Relaxed structures from a DFT study of imidazole adsorbed on W(110), with half a layer of O in threefold hollows (2×1)

They can include metastable forms and reference structures, such as a clean host or a free molecule. Learned potentials proposed many of the starting structures, and made any amorphous part.

A slab (C3H4N2O8W64), relaxed in r2SCAN+rVV10 with the first 32 atoms held:
81
Lattice="10.9511 0 0 -3.6504 10.3248 0 0 0 29" pbc="T T F"
W 0.913 1.291 5
W 3.65 1.291 5
W 6.388 1.291 5
W 9.126 1.291 5
W 0 3.872 5
W 2.738 3.872 5
W 5.476 3.872 5
W 8.213 3.872 5
W -0.913 6.453 5
W 1.825 6.453 5
W 4.563 6.453 5
W 7.301 6.453 5
W -1.825 9.034 5
W 0.913 9.034 5
W 3.65 9.034 5
W 6.388 9.034 5
W 0 0 7.235
W 2.738 0 7.235
W 5.476 0 7.235
W 8.213 0 7.235
W -0.913 2.581 7.235
W 1.825 2.581 7.235
W 4.563 2.581 7.235
W 7.301 2.581 7.235
W -1.825 5.162 7.235
W 0.913 5.162 7.235
W 3.65 5.162 7.235
W 6.388 5.162 7.235
W -2.738 7.744 7.235
W 0 7.744 7.235
W 2.738 7.744 7.235
W 5.476 7.744 7.235
W 0.91 1.304 9.503
W 3.634 1.304 9.456
W 6.383 1.299 9.494
W 9.127 1.292 9.474
W -0.008 3.885 9.493
W 2.724 3.894 9.453
W 5.466 3.88 9.498
W 8.195 3.882 9.454
W -0.926 6.463 9.499
W 1.804 6.468 9.461
W 4.551 6.461 9.491
W 7.283 6.461 9.456
W 0.892 9.045 9.459
W 3.641 9.043 9.497
W -1.848 9.058 9.509
W 6.378 9.051 9.473
W 9.943 2.675 11.632
W 5.359 0.087 11.655
W 1.843 2.561 11.695
W 7.32 2.553 11.712
W 4.474 2.666 11.656
W 0.922 5.143 11.715
W 6.405 5.131 11.713
W 9.026 5.241 11.668
W 3.548 5.25 11.658
W 0.001 7.719 11.718
W 5.47 7.704 11.687
W 2.625 7.82 11.666
W 8.102 7.82 11.654
W -0.906 10.303 11.709
W 4.548 10.29 11.699
W 10.828 0.026 11.833
O 6.817 0.894 12.858
O 1.451 0.978 12.894
O 0.433 3.483 12.857
O 5.9 3.482 12.861
O -0.503 6.065 12.868
O 4.992 6.06 12.863
O -1.41 8.645 12.87
O 4.071 8.634 12.861
N 6.627 10.256 14.011
H 6.214 8.19 14.42
H -0.399 2.011 14.504
C 6.301 9.21 14.757
C 10.276 1.03 14.853
N 6.076 9.598 16.022
C 9.922 0.633 16.104
H 5.798 8.985 16.769
H 9.801 1.179 17.021

A slab (C3H4N2O8W64), relaxed in r2SCAN+rVV10 with the first 32 atoms held:
81
Lattice="10.9511 0 0 -3.6504 10.3248 0 0 0 29" pbc="T T F"
W 0.913 1.291 5
W 3.65 1.291 5
W 6.388 1.291 5
W 9.126 1.291 5
W 0 3.872 5
W 2.738 3.872 5
W 5.476 3.872 5
W 8.213 3.872 5
W -0.913 6.453 5
W 1.825 6.453 5
W 4.563 6.453 5
W 7.301 6.453 5
W -1.825 9.034 5
W 0.913 9.034 5
W 3.65 9.034 5
W 6.388 9.034 5
W 0 0 7.235
W 2.738 0 7.235
W 5.476 0 7.235
W 8.213 0 7.235
W -0.913 2.581 7.235
W 1.825 2.581 7.235
W 4.563 2.581 7.235
W 7.301 2.581 7.235
W -1.825 5.162 7.235
W 0.913 5.162 7.235
W 3.65 5.162 7.235
W 6.388 5.162 7.235
W -2.738 7.744 7.235
W 0 7.744 7.235
W 2.738 7.744 7.235
W 5.476 7.744 7.235
W 0.902 1.301 9.496
W 3.633 1.302 9.455
W 6.38 1.303 9.497
W 9.111 1.312 9.453
W -0.01 3.881 9.495
W 2.719 3.881 9.458
W 5.463 3.881 9.499
W 8.194 3.885 9.462
W -0.922 6.46 9.495
W 1.814 6.469 9.475
W 4.54 6.475 9.507
W 7.281 6.462 9.457
W -1.832 9.043 9.49
W 0.914 9.037 9.474
W 3.647 9.048 9.504
W 6.371 9.049 9.455
W 5.383 0.092 11.648
W 10.861 0.085 11.653
W 1.842 2.551 11.714
W 7.312 2.559 11.717
W 4.464 2.661 11.668
W 9.937 2.667 11.659
W 0.916 5.128 11.708
W 6.395 5.135 11.714
W 3.539 5.242 11.65
W 9.015 5.24 11.666
W -0.025 7.704 11.683
W 5.485 7.721 11.701
W 8.096 7.83 11.653
W -0.897 10.3 11.701
W 4.58 10.302 11.698
W 2.607 7.789 11.835
O 1.339 0.9 12.859
O 6.817 0.903 12.856
O 0.421 3.476 12.858
O 5.886 3.483 12.866
O -0.485 6.061 12.863
O 4.994 6.059 12.869
O -1.402 8.642 12.858
O 4.201 8.713 12.895
N 2.092 7.692 14.032
H 0.289 8.821 14.336
H 3.782 6.504 14.625
C 1.098 8.227 14.727
C 2.884 7.01 14.938
N 1.22 7.905 16.027
C 2.345 7.132 16.181
H 0.578 8.184 16.749
H 2.656 6.749 17.136

A slab (C3H4N2O8W64), relaxed in r2SCAN+rVV10 with the first 32 atoms held:
81
Lattice="10.9511 0 0 -3.6504 10.3248 0 0 0 29" pbc="T T F"
W 0.913 1.291 5
W 3.65 1.291 5
W 6.388 1.291 5
W 9.126 1.291 5
W 0 3.872 5
W 2.738 3.872 5
W 5.476 3.872 5
W 8.213 3.872 5
W -0.913 6.453 5
W 1.825 6.453 5
W 4.563 6.453 5
W 7.301 6.453 5
W -1.825 9.034 5
W 0.913 9.034 5
W 3.65 9.034 5
W 6.388 9.034 5
W 0 0 7.235
W 2.738 0 7.235
W 5.476 0 7.235
W 8.213 0 7.235
W -0.913 2.581 7.235
W 1.825 2.581 7.235
W 4.563 2.581 7.235
W 7.301 2.581 7.235
W -1.825 5.162 7.235
W 0.913 5.162 7.235
W 3.65 5.162 7.235
W 6.388 5.162 7.235
W -2.738 7.744 7.235
W 0 7.744 7.235
W 2.738 7.744 7.235
W 5.476 7.744 7.235
W 0.901 1.299 9.492
W 3.632 1.299 9.458
W 6.375 1.301 9.5
W 9.104 1.305 9.461
W -0.009 3.88 9.496
W 2.727 3.888 9.474
W 5.452 3.895 9.51
W 8.193 3.882 9.459
W -0.918 6.461 9.493
W 1.826 6.454 9.474
W 4.56 6.466 9.503
W 7.284 6.466 9.455
W -1.834 9.043 9.497
W 0.894 9.045 9.453
W 3.643 9.048 9.493
W 6.374 9.057 9.452
W 2.641 7.841 11.628
W 5.376 0.078 11.668
W 10.848 0.087 11.658
W 1.821 2.542 11.692
W 7.302 2.555 11.719
W 4.452 2.66 11.659
W 9.925 2.655 11.665
W 0.899 5.126 11.7
W 6.397 5.141 11.707
W 9.009 5.25 11.655
W 0.02 7.715 11.711
W 5.495 7.725 11.693
W 8.125 7.829 11.655
W -0.896 10.295 11.713
W 4.571 10.305 11.715
W 3.525 5.187 11.836
O 1.338 0.897 12.861
O 6.798 0.902 12.87
O 0.415 3.472 12.856
O 5.894 3.485 12.87
O -0.481 6.057 12.858
O 5.106 6.141 12.891
O -1.4 8.645 12.861
O 4.085 8.641 12.862
N 2.973 5.13 14.02
H 2.421 3.098 14.479
H 3.403 7.186 14.468
C 2.577 4.097 14.848
C 3.075 6.21 14.789
C 2.431 4.567 16.115
N 2.746 5.904 16.053
H 2.736 6.557 16.818
H 2.139 4.082 17.029

A slab (C3H4N2O8W64), relaxed in r2SCAN+rVV10 with the first 32 atoms held:
81
Lattice="10.9511 0 0 -3.6504 10.3248 0 0 0 29" pbc="T T F"
W 0.913 1.291 5
W 3.65 1.291 5
W 6.388 1.291 5
W 9.126 1.291 5
W 0 3.872 5
W 2.738 3.872 5
W 5.476 3.872 5
W 8.213 3.872 5
W -0.913 6.453 5
W 1.825 6.453 5
W 4.563 6.453 5
W 7.301 6.453 5
W -1.825 9.034 5
W 0.913 9.034 5
W 3.65 9.034 5
W 6.388 9.034 5
W 0 0 7.235
W 2.738 0 7.235
W 5.476 0 7.235
W 8.213 0 7.235
W -0.913 2.581 7.235
W 1.825 2.581 7.235
W 4.563 2.581 7.235
W 7.301 2.581 7.235
W -1.825 5.162 7.235
W 0.913 5.162 7.235
W 3.65 5.162 7.235
W 6.388 5.162 7.235
W -2.738 7.744 7.235
W 0 7.744 7.235
W 2.738 7.744 7.235
W 5.476 7.744 7.235
W 0.903 1.299 9.498
W 3.632 1.301 9.454
W 6.381 1.304 9.493
W 9.112 1.313 9.453
W -0.012 3.88 9.492
W 2.72 3.88 9.457
W 5.462 3.882 9.5
W 8.192 3.886 9.461
W -0.922 6.462 9.496
W 1.815 6.47 9.473
W 4.54 6.476 9.509
W 7.28 6.463 9.459
W -1.831 9.043 9.494
W 0.914 9.036 9.475
W 3.647 9.048 9.503
W 6.371 9.048 9.456
W 5.38 0.094 11.632
W 10.862 0.085 11.656
W 1.842 2.551 11.713
W 7.31 2.562 11.715
W 4.463 2.66 11.668
W 9.936 2.669 11.658
W 0.907 5.123 11.687
W 6.389 5.138 11.718
W 3.539 5.239 11.655
W 9.013 5.238 11.665
W -0.015 7.709 11.698
W 5.483 7.722 11.708
W 8.096 7.83 11.655
W -0.894 10.297 11.712
W 4.582 10.305 11.695
W 2.614 7.77 11.834
O 1.337 0.901 12.861
O 6.822 0.903 12.857
O 0.428 3.479 12.863
O 5.885 3.484 12.868
O -0.493 6.053 12.86
O 4.978 6.064 12.87
O -1.396 8.638 12.858
O 4.19 8.721 12.893
N 2.063 7.694 14.014
H 1.585 5.644 14.436
H 2.401 9.767 14.496
C 1.706 6.662 14.767
C 2.097 8.796 14.851
N 1.498 7.063 16.031
C 1.736 8.416 16.105
H 1.204 6.464 16.783
H 1.633 8.971 17.02

A slab (C3H4N2O8W64), relaxed in r2SCAN+rVV10 with the first 32 atoms held:
81
Lattice="10.9511 0 0 -3.6504 10.3248 0 0 0 29" pbc="T T F"
W 0.913 1.291 5
W 3.65 1.291 5
W 6.388 1.291 5
W 9.126 1.291 5
W 0 3.872 5
W 2.738 3.872 5
W 5.476 3.872 5
W 8.213 3.872 5
W -0.913 6.453 5
W 1.825 6.453 5
W 4.563 6.453 5
W 7.301 6.453 5
W -1.825 9.034 5
W 0.913 9.034 5
W 3.65 9.034 5
W 6.388 9.034 5
W 0 0 7.235
W 2.738 0 7.235
W 5.476 0 7.235
W 8.213 0 7.235
W -0.913 2.581 7.235
W 1.825 2.581 7.235
W 4.563 2.581 7.235
W 7.301 2.581 7.235
W -1.825 5.162 7.235
W 0.913 5.162 7.235
W 3.65 5.162 7.235
W 6.388 5.162 7.235
W -2.738 7.744 7.235
W 0 7.744 7.235
W 2.738 7.744 7.235
W 5.476 7.744 7.235
W 0.899 1.301 9.501
W 3.63 1.302 9.458
W 6.381 1.302 9.499
W 9.107 1.302 9.462
W -0.017 3.887 9.507
W 2.719 3.882 9.457
W 5.47 3.88 9.496
W 8.199 3.887 9.472
W -0.92 6.462 9.504
W 1.807 6.465 9.457
W 4.555 6.462 9.496
W 7.291 6.461 9.466
W -1.833 9.045 9.496
W 3.641 9.044 9.498
W 6.369 9.046 9.457
W 0.897 9.053 9.453
W 8.114 7.836 11.647
W 5.372 0.082 11.659
W 10.853 0.079 11.67
W 1.841 2.551 11.715
W 7.31 2.553 11.719
W 4.451 2.653 11.653
W 9.939 2.658 11.66
W 0.932 5.139 11.706
W 6.384 5.134 11.705
W 9.005 5.223 11.742
W 3.54 5.252 11.657
W 0.017 7.723 11.701
W 5.492 7.719 11.711
W 2.647 7.827 11.656
W -0.902 10.298 11.716
W 4.578 10.299 11.717
O 5.876 3.482 12.844
O 1.327 0.902 12.863
O 6.803 0.903 12.853
O 0.441 3.481 12.862
O -0.412 6.113 12.869
O 4.993 6.064 12.874
O -1.4 8.642 12.86
O 4.076 8.648 12.86
H -0.916 4.345 14.454
H 8.522 6.655 14.479
C 8.975 4.453 14.602
C 8.225 5.623 14.564
N 8.199 3.401 15.02
N 6.977 5.25 15.014
H 6.147 5.824 14.991
C 7.012 3.913 15.25
H 6.141 3.362 15.563

A slab (C3H4N2O8W64), relaxed in r2SCAN+rVV10 with the first 32 atoms held:
81
Lattice="10.9511 0 0 -3.6504 10.3248 0 0 0 29" pbc="T T F"
W 0.913 1.291 5
W 3.65 1.291 5
W 6.388 1.291 5
W 9.126 1.291 5
W 0 3.872 5
W 2.738 3.872 5
W 5.476 3.872 5
W 8.213 3.872 5
W -0.913 6.453 5
W 1.825 6.453 5
W 4.563 6.453 5
W 7.301 6.453 5
W -1.825 9.034 5
W 0.913 9.034 5
W 3.65 9.034 5
W 6.388 9.034 5
W 0 0 7.235
W 2.738 0 7.235
W 5.476 0 7.235
W 8.213 0 7.235
W -0.913 2.581 7.235
W 1.825 2.581 7.235
W 4.563 2.581 7.235
W 7.301 2.581 7.235
W -1.825 5.162 7.235
W 0.913 5.162 7.235
W 3.65 5.162 7.235
W 6.388 5.162 7.235
W -2.738 7.744 7.235
W 0 7.744 7.235
W 2.738 7.744 7.235
W 5.476 7.744 7.235
W 9.108 1.304 9.444
W 6.371 9.054 9.446
W 0.896 1.288 9.48
W 3.627 1.304 9.481
W 6.366 1.31 9.51
W 0.001 3.873 9.493
W 2.73 3.879 9.494
W 5.45 3.895 9.53
W 8.196 3.88 9.451
W -0.922 6.463 9.486
W 1.821 6.463 9.468
W 4.569 6.481 9.484
W 7.285 6.467 9.452
W -1.833 9.039 9.493
W 0.899 9.048 9.457
W 3.645 9.054 9.493
W 10.854 0.095 11.634
W 9.009 5.247 11.643
W 5.382 0.076 11.68
W 4.486 2.63 11.745
W 7.328 2.551 11.704
W 9.951 2.66 11.65
W 0.866 5.119 11.69
W 6.403 5.136 11.711
W 0.005 7.714 11.704
W 5.488 7.716 11.687
W 2.629 7.837 11.675
W 8.117 7.821 11.657
W -0.907 10.277 11.706
W 4.575 10.294 11.704
W 1.833 2.546 11.764
W 3.523 5.26 11.778
O 1.32 0.817 12.879
O 6.808 0.894 12.863
O 0.384 3.488 12.874
O 6.012 3.467 12.902
O -0.493 6.066 12.852
O 5.156 6.143 12.923
H 2.589 6.356 12.919
O -1.413 8.63 12.854
O 4.11 8.672 12.859
N 3.035 2.837 13.55
C 3.539 4.105 13.564
C 3.245 2.25 14.791
N 4.052 4.299 14.8
H 2.904 1.254 15.013
H 4.595 5.117 15.03
C 3.886 3.164 15.563
H 4.228 3.104 16.582

A slab (C3H4N2O8W64), relaxed in rev-vdW-DF2 with the first 32 atoms held:
81
Lattice="10.9873 0 0 -3.6624 10.3589 0 0 0 29.0957" pbc="T T F"
W 0.916 1.295 5.017
W 3.662 1.295 5.017
W 6.409 1.295 5.017
W 9.156 1.295 5.017
W 0 3.885 5.017
W 2.747 3.885 5.017
W 5.494 3.885 5.017
W 8.24 3.885 5.017
W -0.916 6.474 5.017
W 1.831 6.474 5.017
W 4.578 6.474 5.017
W 7.325 6.474 5.017
W -1.831 9.064 5.017
W 0.916 9.064 5.017
W 3.662 9.064 5.017
W 6.409 9.064 5.017
W 0 0 7.259
W 2.747 0 7.259
W 5.494 0 7.259
W 8.24 0 7.259
W -0.916 2.59 7.259
W 1.831 2.59 7.259
W 4.578 2.59 7.259
W 7.325 2.59 7.259
W -1.831 5.179 7.259
W 0.916 5.179 7.259
W 3.662 5.179 7.259
W 6.409 5.179 7.259
W -2.747 7.77 7.259
W 0 7.77 7.259
W 2.747 7.77 7.259
W 5.494 7.77 7.259
W 0.906 1.303 9.527
W 3.644 1.307 9.483
W 6.401 1.309 9.522
W 9.141 1.32 9.48
W -0.012 3.893 9.52
W 2.728 3.894 9.486
W 5.479 3.894 9.529
W 8.218 3.901 9.489
W -0.926 6.482 9.525
W 1.82 6.493 9.501
W 4.554 6.498 9.537
W 7.303 6.486 9.487
W -1.838 9.073 9.523
W 0.916 9.066 9.503
W 3.658 9.076 9.532
W 6.392 9.08 9.485
W 5.395 0.097 11.671
W 10.893 0.094 11.692
W 1.843 2.564 11.745
W 7.329 2.574 11.746
W 4.473 2.675 11.705
W 9.964 2.685 11.696
W 0.903 5.145 11.72
W 6.405 5.159 11.75
W 3.546 5.262 11.692
W 9.038 5.262 11.702
W -0.023 7.737 11.729
W 5.494 7.75 11.739
W 8.118 7.862 11.694
W -0.901 10.335 11.744
W 4.592 10.345 11.725
W 2.612 7.8 11.875
O 1.345 0.908 12.905
O 6.845 0.909 12.901
O 0.432 3.494 12.909
O 5.908 3.498 12.912
O -0.494 6.078 12.905
O 5 6.087 12.915
O -1.401 8.671 12.902
O 4.209 8.758 12.933
N 2.104 7.691 14.068
H 1.657 5.616 14.471
H 2.427 9.773 14.572
C 1.773 6.638 14.816
C 2.144 8.786 14.921
N 1.586 7.024 16.096
C 1.812 8.383 16.183
H 1.314 6.406 16.852
H 1.723 8.93 17.113

A slab (C3H4N2O8W64), relaxed in vdW-DF2 with the first 32 atoms held:
81
Lattice="11.2424 0 0 -3.7475 10.5994 0 0 0 29.7714" pbc="T T F"
W 0.937 1.325 5.133
W 3.747 1.325 5.133
W 6.558 1.325 5.133
W 9.369 1.325 5.133
W 0 3.975 5.133
W 2.811 3.975 5.133
W 5.622 3.975 5.133
W 8.431 3.975 5.133
W -0.937 6.625 5.133
W 1.873 6.625 5.133
W 4.684 6.625 5.133
W 7.495 6.625 5.133
W -1.874 9.274 5.133
W 0.937 9.274 5.133
W 3.747 9.274 5.133
W 6.558 9.274 5.133
W 0 0 7.428
W 2.811 0 7.428
W 5.622 0 7.428
W 8.431 0 7.428
W -0.937 2.65 7.428
W 1.873 2.65 7.428
W 4.684 2.65 7.428
W 7.495 2.65 7.428
W -1.874 5.299 7.428
W 0.937 5.299 7.428
W 3.747 5.299 7.428
W 6.558 5.299 7.428
W -2.811 7.95 7.428
W 0 7.95 7.428
W 2.811 7.95 7.428
W 5.622 7.95 7.428
W 3.728 1.337 9.705
W 6.552 1.339 9.748
W 9.353 1.351 9.701
W -0.01 3.983 9.744
W 2.792 3.984 9.707
W 8.409 3.992 9.711
W -0.945 6.633 9.749
W 1.863 6.644 9.724
W 7.473 6.636 9.709
W -1.879 9.284 9.747
W 0.94 9.277 9.726
W 6.541 9.29 9.705
W 0.929 1.334 9.751
W 5.608 3.984 9.754
W 4.661 6.649 9.763
W 3.744 9.286 9.762
W 5.509 0.101 11.946
W 11.138 0.096 11.963
W 1.904 2.614 12.023
W 7.517 2.624 12.025
W 4.569 2.734 11.98
W 10.185 2.746 11.969
W 0.94 5.253 11.996
W 6.571 5.268 12.027
W 3.617 5.385 11.966
W 9.238 5.382 11.975
W -0.009 7.904 12.001
W 5.642 7.921 12.015
W 8.296 8.043 11.966
W -0.904 10.565 12.02
W 4.719 10.577 12.001
W 2.655 7.973 12.163
O 1.381 0.916 13.184
O 7.008 0.915 13.183
O 0.444 3.562 13.188
O 6.046 3.566 13.193
O -0.504 6.203 13.186
O 5.121 6.217 13.194
O -1.429 8.858 13.18
O 4.318 8.954 13.208
N 2.192 7.871 14.463
H 1.547 5.854 14.875
H 2.693 9.915 14.983
C 1.769 6.849 15.214
C 2.336 8.962 15.329
N 1.629 7.243 16.506
C 1.982 8.586 16.594
H 1.311 6.653 17.259
H 1.95 9.128 17.52

A slab (C3H4N2O8W64), relaxed in rev-vdW-DF2 with the first 32 atoms held:
81
Lattice="10.9873 0 0 -3.6624 10.3589 0 0 0 29.0957" pbc="T T F"
W 0.916 1.295 5.017
W 3.662 1.295 5.017
W 6.409 1.295 5.017
W 9.156 1.295 5.017
W 0 3.885 5.017
W 2.747 3.885 5.017
W 5.494 3.885 5.017
W 8.24 3.885 5.017
W -0.916 6.474 5.017
W 1.831 6.474 5.017
W 4.578 6.474 5.017
W 7.325 6.474 5.017
W -1.831 9.064 5.017
W 0.916 9.064 5.017
W 3.662 9.064 5.017
W 6.409 9.064 5.017
W 0 0 7.259
W 2.747 0 7.259
W 5.494 0 7.259
W 8.24 0 7.259
W -0.916 2.59 7.259
W 1.831 2.59 7.259
W 4.578 2.59 7.259
W 7.325 2.59 7.259
W -1.831 5.179 7.259
W 0.916 5.179 7.259
W 3.662 5.179 7.259
W 6.409 5.179 7.259
W -2.747 7.77 7.259
W 0 7.77 7.259
W 2.747 7.77 7.259
W 5.494 7.77 7.259
W 0.898 1.292 9.509
W 3.637 1.309 9.51
W 6.385 1.315 9.541
W 9.137 1.31 9.473
W 0.002 3.884 9.521
W 2.739 3.893 9.523
W 8.221 3.894 9.48
W -0.925 6.483 9.516
W 1.828 6.486 9.497
W 4.583 6.502 9.511
W 7.308 6.49 9.482
W -1.84 9.068 9.522
W 0.901 9.08 9.487
W 3.655 9.084 9.521
W 6.391 9.086 9.474
W 5.465 3.909 9.559
W 5.395 0.083 11.719
W 10.885 0.1 11.672
W 7.348 2.563 11.737
W 9.979 2.676 11.686
W 0.863 5.138 11.723
W 6.417 5.156 11.743
W 9.033 5.27 11.682
W 0.001 7.742 11.737
W 5.498 7.744 11.718
W 2.632 7.869 11.712
W 8.137 7.854 11.692
W -0.916 10.315 11.738
W 4.584 10.331 11.734
W 1.834 2.56 11.802
W 4.501 2.642 11.778
W 3.532 5.281 11.817
O 1.321 0.825 12.923
O 6.837 0.9 12.908
O 0.383 3.502 12.922
O 6.034 3.483 12.945
O -0.495 6.089 12.897
O -1.415 8.661 12.898
O 4.127 8.705 12.903
O 5.174 6.169 12.968
H 2.602 6.383 12.965
N 3.047 2.848 13.587
C 3.547 4.125 13.607
C 3.238 2.262 14.838
N 4.045 4.322 14.854
H 2.895 1.259 15.06
H 4.582 5.152 15.095
C 3.868 3.186 15.621
H 4.196 3.128 16.653

A slab (C3H4N2O8W64), relaxed in vdW-DF2 with the first 32 atoms held:
81
Lattice="11.2424 0 0 -3.7475 10.5994 0 0 0 29.7714" pbc="T T F"
W 0.937 1.325 5.133
W 3.747 1.325 5.133
W 6.558 1.325 5.133
W 9.369 1.325 5.133
W 0 3.975 5.133
W 2.811 3.975 5.133
W 5.622 3.975 5.133
W 8.431 3.975 5.133
W -0.937 6.625 5.133
W 1.873 6.625 5.133
W 4.684 6.625 5.133
W 7.495 6.625 5.133
W -1.874 9.274 5.133
W 0.937 9.274 5.133
W 3.747 9.274 5.133
W 6.558 9.274 5.133
W 0 0 7.428
W 2.811 0 7.428
W 5.622 0 7.428
W 8.431 0 7.428
W -0.937 2.65 7.428
W 1.873 2.65 7.428
W 4.684 2.65 7.428
W 7.495 2.65 7.428
W -1.874 5.299 7.428
W 0.937 5.299 7.428
W 3.747 5.299 7.428
W 6.558 5.299 7.428
W -2.811 7.95 7.428
W 0 7.95 7.428
W 2.811 7.95 7.428
W 5.622 7.95 7.428
W 0.922 1.322 9.733
W 3.721 1.336 9.73
W 9.35 1.343 9.691
W 0.006 3.973 9.746
W 2.804 3.984 9.749
W 8.412 3.984 9.7
W -0.944 6.634 9.737
W 1.874 6.637 9.72
W 7.478 6.641 9.7
W 4.69 6.653 9.746
W -1.88 9.278 9.746
W 0.925 9.29 9.708
W 3.744 9.298 9.748
W 6.54 9.298 9.694
W 6.535 1.347 9.765
W 5.59 4 9.786
W 11.133 0.104 11.941
W 5.514 0.075 11.992
W 7.539 2.614 12.013
W 4.601 2.692 12.036
W 10.201 2.731 11.957
W 0.892 5.242 11.987
W 6.587 5.267 12.019
W 9.227 5.388 11.951
W 0.021 7.91 12.012
W 5.65 7.917 11.997
W 2.683 8.031 11.996
W 8.321 8.037 11.961
W -0.915 10.545 12.017
W 4.711 10.564 12.008
W 1.901 2.614 12.082
W 3.591 5.404 12.126
O 1.358 0.831 13.201
O 6.993 0.908 13.184
O 0.387 3.57 13.194
O 6.168 3.551 13.217
O -0.503 6.215 13.169
O -1.444 8.848 13.175
O 4.242 8.913 13.181
O 5.334 6.311 13.259
H 2.812 6.625 13.304
N 3.114 2.956 13.945
C 3.61 4.239 13.971
C 3.295 2.372 15.209
N 4.099 4.441 15.227
H 2.955 1.376 15.428
H 4.622 5.269 15.481
C 3.916 3.294 16.001
H 4.23 3.241 17.029
